Relaxed structures from a DFT study of the aqueous equilibrium [Fe(C3H4N2)(H2O)5]³⁺ ⇌ [Fe(C3H4N2)(OH)(H2O)4]²⁺ + H⁺; ligand, in any protonation state: pyrazole

They can include metastable forms and fragments. Learned potentials proposed many of the starting structures.

A dissolved species (3 C, 1 Fe, 14 H, 2 N and 5 O atoms, charge +3, sextet), relaxed in B3LYP-D4 in a continuum of water:
25
pbc="F F F"
Fe 0.302 0.589 0.544
C -0.875 -2.209 -2.305
C -1.629 -2.731 -1.247
C -1.359 -1.898 -0.162
N -0.493 -0.928 -0.535
N -0.218 -1.139 -1.839
H -0.767 -2.525 -3.341
H -2.282 -3.599 -1.271
H -1.729 -1.932 0.859
O 1.93 -0.525 1.107
O 1.322 1.206 -1.144
O -0.642 0.05 2.263
O 1.177 2.172 1.569
O -1.258 1.836 0.074
H 2.731 -0.064 1.414
H 1.5 2.932 1.053
H 1.07 2.055 -1.55
H -1.131 2.799 0.151
H -1.38 0.589 2.6
H 0.425 -0.517 -2.331
H 2.295 1.168 -1.135
H 2.218 -1.289 0.578
H 0.707 2.532 2.342
H -1.797 1.677 -0.72
H -0.118 -0.249 3.027

A dissolved species (3 C, 1 Fe, 16 H, 2 N and 6 O atoms, charge +3, sextet), relaxed in B3LYP-D4 in a continuum of water:
28
pbc="F F F"
Fe -0.174 0.14 0.771
C 0.754 -0.331 -3.264
C -0.113 -1.424 -3.169
C -0.533 -1.439 -1.838
N 0.04 -0.418 -1.166
N 0.815 0.238 -2.052
H 1.322 0.072 -4.101
H -0.395 -2.111 -3.962
H -1.212 -2.117 -1.326
O -0.204 0.873 2.691
O 1.147 1.8 0.35
O -2.214 -0.391 1.073
O -1.475 1.782 0.016
O 1.897 -0.594 1.181
O -0.242 -1.905 1.416
H 1.343 1.059 -1.751
H -0.652 0.343 3.374
H 0.624 1.2 3.082
H 2.006 1.822 0.806
H 0.781 2.698 0.41
H -2.829 0.351 0.942
H -2.467 -0.836 1.9
H -1.224 2.199 -0.826
H -1.598 2.514 0.646
H 2.557 -0.459 0.478
H 2.301 -0.25 1.997
H -0.888 -2.501 1
H 0.634 -2.317 1.321

A dissolved species (3 C, 1 Fe, 16 H, 2 N and 6 O atoms, charge +3, sextet), relaxed in B3LYP-D4 in a continuum of water:
28
pbc="F F F"
Fe -0.1 0.526 -0.548
C 0.519 -1.852 2.82
C 0.377 -2.899 1.902
C 0.172 -2.276 0.671
N 0.189 -0.935 0.828
N 0.398 -0.705 2.14
H 0.697 -1.85 3.894
H 0.418 -3.965 2.109
H 0.013 -2.709 -0.314
O -2.145 0.802 0.27
O 1.875 1.486 -0.483
O -1.395 -0.594 -1.816
O -0.008 1.88 1.139
O 1.143 -0.724 -1.857
O -0.429 2.071 -1.864
H 0.444 0.257 2.479
H -2.698 1.404 -0.259
H -2.66 -0.019 0.357
H 2.473 1.095 0.177
H 2.365 1.465 -1.323
H -2.245 -0.201 -2.077
H -1.005 -0.982 -2.617
H -0.874 2.225 1.417
H 0.596 2.636 1.045
H 2.015 -0.939 -1.48
H 1.33 -0.309 -2.717
H -0.168 2.97 -1.599
H -1.299 2.14 -2.294

A dissolved species with 12 outer waters (3 C, 1 Fe, 38 H, 2 N and 17 O atoms, charge +3, sextet), relaxed in B3LYP-D4 in a continuum of water:
61
pbc="F F F"
Fe 0.329 -0.582 0.112
C -0.826 -3.068 -3.081
C -1.385 -3.862 -2.08
C -1.053 -3.219 -0.879
N -0.34 -2.11 -1.137
N -0.215 -2.037 -2.473
H -0.816 -3.165 -4.165
H -1.95 -4.781 -2.207
H -1.291 -3.488 0.147
O 2.094 -1.596 0.517
O 1.31 0.211 -1.527
O -0.519 -1.471 1.723
O 0.982 0.979 1.313
O -1.32 0.428 -0.345
H 2.167 -1.902 1.456
H 1.656 1.607 0.923
H 1.09 1.175 -1.68
H -1.421 1.42 -0.306
H -1.232 -0.936 2.191
H 0.308 -1.262 -2.883
H 2.298 0.172 -1.41
H 2.898 -1.067 0.274
H 0.265 1.532 1.74
H -2.123 0.005 -0.776
H 0.124 -1.817 2.395
O -2.41 0.014 2.805
H -3.214 -0.061 2.217
H -2.702 -0.244 3.692
O 1.662 -2.207 3.104
H 1.959 -1.369 3.545
H 1.903 -2.946 3.683
O 0.84 2.834 -1.69
H 0.017 3.04 -1.187
H 0.782 3.315 -2.53
O -1.404 3.06 -0.11
H -2.218 3.543 -0.317
H -1.332 3.027 0.874
O -3.454 -0.695 -1.351
H -3.34 -1.627 -1.594
H -3.848 -0.248 -2.146
O 6.245 -0.152 -1.806
H 6.18 -0.358 -2.753
H 6.783 -0.87 -1.437
O 3.812 0.119 -0.589
H 3.747 1.036 -0.247
H 4.692 0.021 -1.028
O -1.008 2.317 2.459
H -1.596 1.553 2.69
H -0.833 2.797 3.283
O -4.523 -0.25 1.17
H -4.213 -0.401 0.246
H -5.088 0.536 1.124
O 2.793 2.581 0.204
H 3.065 3.372 0.693
H 2.226 2.891 -0.54
O 2.231 0.329 3.785
H 3.169 0.569 3.746
H 1.863 0.595 2.915
O -4.536 0.522 -3.512
H -5.334 1.031 -3.299
H -3.943 1.161 -3.939

A dissolved species (3 C, 1 Fe, 13 H, 2 N and 5 O atoms, charge +2, sextet), relaxed in B3LYP-D4 in a continuum of water:
24
pbc="F F F"
Fe 0.266 -0.107 0.981
C -1.112 -0.343 -2.995
C -1.101 -1.715 -2.744
C -0.654 -1.837 -1.423
N -0.41 -0.619 -0.905
N -0.695 0.27 -1.876
H -1.383 0.231 -3.88
H -1.379 -2.512 -3.428
H -0.496 -2.727 -0.817
O -1.702 0.189 1.668
O 0.424 -1.794 1.683
O 2.253 0.013 0.258
O 0.907 0.847 2.756
O 0.12 1.952 0.248
H -0.576 1.266 -1.687
H -2.372 0.478 1.024
H -1.797 0.775 2.438
H 1.267 -2.272 1.617
H 2.857 0.561 0.788
H 2.369 0.299 -0.664
H 1.292 1.737 2.694
H 1.485 0.334 3.346
H 0.951 2.455 0.202
H -0.514 2.521 0.716

A dissolved species (3 C, 1 Fe, 15 H, 2 N and 6 O atoms, charge +2, sextet), relaxed in B3LYP-D4 in a continuum of water:
27
pbc="F F F"
Fe -0.789 0.287 -0.586
C 2.092 -1.193 2.147
C 2.85 -1.401 0.997
C 2.04 -0.95 -0.055
N 0.87 -0.498 0.424
N 0.923 -0.654 1.76
H 2.298 -1.388 3.198
H 3.85 -1.823 0.932
H 2.237 -0.929 -1.125
O -0.502 -1.092 -2.226
O -1.886 -1.62 -0.108
O -0.173 2.318 0.327
O -2.259 1.097 -1.328
O 0.652 1.204 -2.056
O -1.599 0.519 1.51
H 0.12 -0.371 2.322
H -1.236 -1.711 -2.367
H -0.306 -0.675 -3.081
H -2.845 -1.478 -0.038
H -1.628 -2.04 0.73
H 0.771 2.366 0.549
H -0.319 3.037 -0.31
H -2.748 1.791 -0.857
H 0.233 1.972 -2.481
H 1.458 1.557 -1.645
H -1.6 1.47 1.712
H -2.506 0.204 1.655

A dissolved species (3 C, 1 Fe, 13 H, 2 N and 5 O atoms, charge +2, sextet), relaxed in B3LYP-D4 in a continuum of water:
24
pbc="F F F"
Fe 0.154 -0.23 0.984
C -0.863 0.077 -3.095
C -1.907 -0.773 -2.729
C -1.731 -0.992 -1.357
N -0.651 -0.319 -0.919
N -0.141 0.32 -1.989
H -0.588 0.517 -4.052
H -2.686 -1.175 -3.372
H -2.316 -1.591 -0.664
O -0.913 1.56 1.368
O 1.281 0.139 2.734
O 1.533 -1.75 0.526
O -1.031 -1.343 1.834
O 1.626 1.113 0.072
H 2.306 -1.814 1.113
H 1.802 0.958 2.787
H -1.826 -0.978 2.256
H 2.552 0.819 0.114
H -1.065 2.15 0.61
H 1.624 2.035 0.381
H 0.812 0.05 3.58
H 0.693 0.897 -1.873
H 1.879 -1.789 -0.382
H -0.546 2.12 2.075

A dissolved species (3 C, 1 Fe, 13 H, 2 N and 5 O atoms, charge +2, sextet), relaxed in B3LYP-D4 in a continuum of water:
24
pbc="F F F"
Fe -0.757 -0.527 0.08
C 3.131 0.897 -0.72
C 2.501 1.603 -1.743
C 1.144 1.266 -1.633
N 0.964 0.413 -0.611
N 2.179 0.203 -0.072
H 4.173 0.84 -0.411
H 2.963 2.268 -2.467
H 0.294 1.59 -2.23
O -1.993 0.648 -1.11
O -2.492 -1.164 1.169
O -0.736 -1.982 -1.04
O -0.955 1.126 1.472
O 0.416 -1.41 1.589
H -3.307 -1.197 0.64
H -2.579 0.202 -1.745
H -0.147 1.572 1.776
H 0.268 -1.127 2.507
H -1.405 -2.679 -0.946
H 2.275 -0.423 0.728
H -2.512 1.354 -0.687
H -2.412 -2.038 1.586
H 0.47 -2.381 1.598
H -1.481 0.946 2.27

A dissolved species (3 C, 1 Fe, 13 H, 2 N and 5 O atoms, charge +2, sextet), relaxed in B3LYP-D4 in a continuum of water:
24
pbc="F F F"
Fe -0.502 0.023 -0.839
C 1.958 -0.213 2.574
C 2.176 -1.517 2.127
C 1.412 -1.631 0.959
N 0.772 -0.473 0.713
N 1.118 0.37 1.704
H 2.337 0.33 3.437
H 2.803 -2.275 2.588
H 1.287 -2.475 0.284
O -0.656 1.951 0.188
O -1.804 0.963 -2.209
O -2.189 -0.439 0.358
O -0.433 -1.564 -1.756
O 1.074 0.968 -1.874
H -1.098 -2.254 -1.601
H -2.356 0.383 -2.761
H 0.879 1.224 -2.792
H -0.367 2.726 -0.322
H -2.122 -1.263 0.872
H -2.379 1.68 -1.893
H 0.734 1.316 1.707
H -1.527 2.178 0.554
H 1.917 0.484 -1.901
H -3.034 -0.49 -0.12

A dissolved species (3 C, 1 Fe, 13 H, 2 N and 5 O atoms, charge +2, sextet), relaxed in B3LYP-D4 in a continuum of water:
24
pbc="F F F"
Fe -0.229 0.837 -0.349
C 1.753 -2.846 -0.238
C 1.116 -3.019 0.991
C 0.36 -1.854 1.175
N 0.526 -1.028 0.127
N 1.374 -1.65 -0.716
H 2.439 -3.481 -0.795
H 1.192 -3.874 1.658
H -0.291 -1.566 1.997
O 1.306 1.774 0.746
O -2.02 -0.02 -1.095
O -1.309 0.787 1.514
O -1.185 2.717 -0.57
O 0.644 0.946 -1.966
H -0.74 3.38 -1.124
H 1.226 2.738 0.841
H -1.198 1.548 2.109
H 0.17 0.777 -2.796
H -1.909 -0.798 -1.668
H 1.641 -1.191 -1.587
H 1.473 1.426 1.639
H -1.48 3.179 0.233
H -2.594 0.594 -1.584
H -2.265 0.624 1.457

A dissolved species (3 C, 1 Fe, 13 H, 2 N and 5 O atoms, charge +2, sextet), relaxed in B3LYP-D4 in a continuum of water:
24
pbc="F F F"
Fe -0.783 0.51 -0.117
C 2.936 -0.451 1.541
C 3.04 -1.36 0.487
C 1.851 -1.214 -0.237
N 1.075 -0.278 0.338
N 1.752 0.169 1.413
H 3.612 -0.208 2.358
H 3.868 -2.033 0.277
H 1.511 -1.725 -1.135
O -1.731 -1.099 0.891
O 0.071 1.869 -1.475
O -2.691 1.105 -0.814
O -0.795 1.692 1.295
O -0.867 -0.84 -1.794
H 1.34 0.896 1.998
H -1.341 -1.335 1.751
H -2.682 -0.972 1.055
H 0.761 1.526 -2.068
H -0.557 2.353 -2.039
H -3.223 0.459 -1.308
H -3.284 1.515 -0.162
H -1.334 1.511 2.082
H -1.11 -0.458 -2.653
H -1.42 -1.632 -1.684

A dissolved species (3 C, 1 Fe, 13 H, 2 N and 5 O atoms, charge +2, sextet), relaxed in B3LYP-D4 in a continuum of water:
24
pbc="F F F"
Fe 0.319 0.613 0.508
C -1.5 -1.083 -2.859
C -1.082 -2.306 -2.335
C -0.413 -1.982 -1.147
N -0.424 -0.651 -0.962
N -1.088 -0.127 -2.01
H -2.051 -0.832 -3.763
H -1.242 -3.294 -2.759
H 0.074 -2.632 -0.423
O -0.143 2.091 -0.481
O -1.46 0.581 1.638
O 1.177 1.666 2.166
O 2.294 0.473 -0.2
O 0.84 -1.125 1.657
H 0.144 -1.775 1.851
H -0.238 2.97 -0.08
H 1.878 2.3 1.933
H -1.396 0.26 2.554
H 2.708 1.31 -0.472
H -1.201 0.885 -2.073
H 1.271 -0.934 2.507
H 2.943 0.016 0.362
H 0.544 2.159 2.714
H -1.954 1.418 1.673

A dissolved species with 12 outer waters (3 C, 1 Fe, 37 H, 2 N and 17 O atoms, charge +2, sextet), relaxed in B3LYP-D4 in a continuum of water:
60
pbc="F F F"
Fe -0.946 -0.659 -0.477
C -1.813 -0.253 -4.611
C -2.969 -0.965 -4.296
C -2.879 -1.207 -2.916
N -1.748 -0.675 -2.429
N -1.117 -0.106 -3.469
H -1.443 0.153 -5.55
H -3.763 -1.267 -4.974
H -3.564 -1.731 -2.253
O -2.113 1.039 -0.091
O 0.129 -0.27 1.286
O 0.243 -2.251 -0.972
O -2.229 -1.797 0.298
O 0.505 0.651 -1.368
H 0.64 -2.79 -0.235
H 1.083 -0.572 1.298
H -3.045 -1.368 0.599
H 1.461 0.415 -1.252
H -2.239 1.639 -0.877
H 0.419 1.617 -1.143
H -0.257 -0.561 2.155
H -0.234 0.377 -3.291
H 0.922 -2.165 -1.701
H -1.702 1.609 0.611
O 3.07 -0.151 -1.066
H 3.043 -0.563 -0.164
H 3.823 0.458 -1.076
O 0.165 3.255 -0.778
H 0.931 3.873 -0.862
H -0.086 3.239 0.166
O -2.221 2.844 -2.073
H -1.328 3.145 -1.786
H -2.097 2.489 -2.967
O -0.67 2.373 1.794
H -0.124 1.562 1.739
H -1.199 2.251 2.613
O 4.032 -0.812 3.627
H 3.672 -1.272 4.402
H 4.026 0.125 3.879
O 2.12 -1.999 -2.838
H 2.613 -1.301 -2.346
H 1.777 -1.559 -3.631
O -2.186 1.576 4.007
H -2.106 2.013 4.87
H -3.14 1.544 3.83
O 2.591 -1.267 1.336
H 3.1 -1.121 2.169
H 2.271 -2.198 1.348
O -1.226 -3.281 2.338
H -1.128 -2.561 2.993
H -1.643 -2.814 1.568
O 1.168 -3.598 1.153
H 1.41 -4.532 1.07
H 0.316 -3.567 1.674
O -0.836 -0.839 3.741
H -0.109 -0.814 4.383
H -1.366 -0.025 3.916
O 2.283 4.979 -1.077
H 2.958 4.867 -0.389
H 2.757 4.822 -1.909
